Relaxed point defects in Ho3GeSi4 (P-62c)

Each is one defect in a periodic cell, named by the atoms that it adds and removes. Nearby atoms may have rearranged, and its site needn't be the most stable one. Unless it was free, the lattice is the bulk crystal's, which may come from another functional.

One Si vacancy (Ge6Ho18Si23), relaxed in PBEsol:
47
Lattice="6.5461 0 -8.2361 -3.273 5.6691 -8.2361 3.273 5.6691 8.2361" pbc="T T T"
Si 3.315 5.731 -14.414
Si 4.826 3.825 -10.325
Si 0.872 5.258 -10.268
Si 3.263 5.672 -10.284
Si 4.097 7.951 -10.313
Ho 5.402 1.84 -8.286
Ho 2.21 3.803 -8.221
Ho 5.42 5.648 -8.227
Ho -1.147 5.674 -8.198
Ho 2.188 7.536 -8.231
Ho 5.459 9.49 -8.239
Si 4.225 3.465 -6.177
Ge 6.719 3.54 -6.175
Ge -0.025 3.743 -6.178
Si 3.282 5.689 -6.177
Si 0.919 6 -6.175
Si 4.846 7.535 -6.181
Si 7.34 9.064 -6.176
Ge 3.274 9.444 -6.18
Ho -1.147 5.686 -4.151
Ho 5.404 1.836 -4.067
Ho 2.211 3.804 -4.129
Ho 5.417 5.643 -4.139
Ho 2.182 7.537 -4.121
Ho 5.451 9.499 -4.12
Si 0.872 5.248 -2.084
Si 7.43 5.271 -2.061
Si 3.263 5.68 -2.066
Ge -0.009 7.565 -2.077
Ge 6.521 7.572 -2.082
Si 4.078 7.971 -2.052
Ge 3.248 1.897 -2.024
Si 0.81 2.306 -2.047
Si 4.819 3.819 -2.047
Si 1.562 9.492 -2.037
Ho 2.212 3.856 -0.009
Ho 5.422 5.682 0
Ho 2.17 7.523 0.006
Si 4.123 3.469 2.059
Si 3.281 5.707 2.058
Si 0.896 5.96 2.059
Si 7.452 6.066 2.058
Si 4.85 7.534 2.068
Ho 2.216 3.845 4.125
Ho 5.425 5.672 4.124
Ho 2.178 7.526 4.109
Si 3.273 5.68 6.172
